Y3AlP4 (Pm-3m)

Y3AlP4 was built from Y3InN4 (Pm-3m; itself a randomly generated crystal) by replacing N by P, then replacing In by Al.

We optimised the atoms and lattice with plane-wave r2SCAN in VASP, keeping the symmetry. We then ran WC (Quantum ESPRESSO) on the result. For comparison we relaxed it with PBEsol (VASP) and the machine-learned potential PET-MAD-S 1.6.

Computing times, on virtual CPUs of a shared Intel Xeon server
Method | k-points | One run
r2SCAN (VASP) | 6×6×6 | not given
PBEsol (VASP) | 6×6×6 | not given
WC (Quantum ESPRESSO) | 6×6×6 | 3.3 min on 1 CPU
MS2 (GPAW) | 6×6×6 | not given
HSEsol (VASP) | 4×4×4 | not given
PET-MAD-S 1.6 | n/a | under 1 s on 1 CPU
One run is the wall time to compute the 8-atom cell from scratch, at fixed geometry with those k-points, plus any analysis of its bands, orbitals and charges, which differs between methods.

A machine-learned potential finds that this structure, once disturbed, distorts and gains at least 47 meV per atom. The formation energy's elemental references include orthorhombic P. The density of states is a broadened average over interpolated bands, and can be 20% or more from the value at the Fermi level itself.

The crystal is cubic (Pm-3m). Its primitive cell in extended XYZ format, in Å:
8
Lattice="5.5884 0 0 0 5.5884 0 0 0 5.5884" pbc="T T T"
P 0 2.794 2.794
P 2.794 2.794 0
P 0 0 0
P 2.794 0 2.794
Y 2.794 0 0
Y 0 2.794 0
Y 0 0 2.794
Al 2.794 2.794 2.794

Property | r2SCAN | PBEsol | PET-MAD-S 1.6 | WC
Formation energy (eV/atom) | −1.354 | −1.204 | −1.381 | n/a
Volume per atom (Å³) | 21.82 | 21.02 | 21.92 | n/a
Bulk modulus (GPa) | 88 | 88 | 80 | n/a
Density of states at E_F (states/eV per atom) | 0.12 | 0.19 | n/a | 0.19
Shear modulus (GPa) | 57 | 53 | 50 | n/a
Debye temperature from elasticity (K) | 446 | 429 | 419 | n/a
Highest phonon at Γ (cm⁻¹) | n/a | 314 | 295 | n/a

It has no band gap in r2SCAN, and the states at the Fermi level are mainly P p and Y d.

At 0 K, PBEsol finds it unstable, with imaginary vibration at the zone centre (down to 132i cm⁻¹).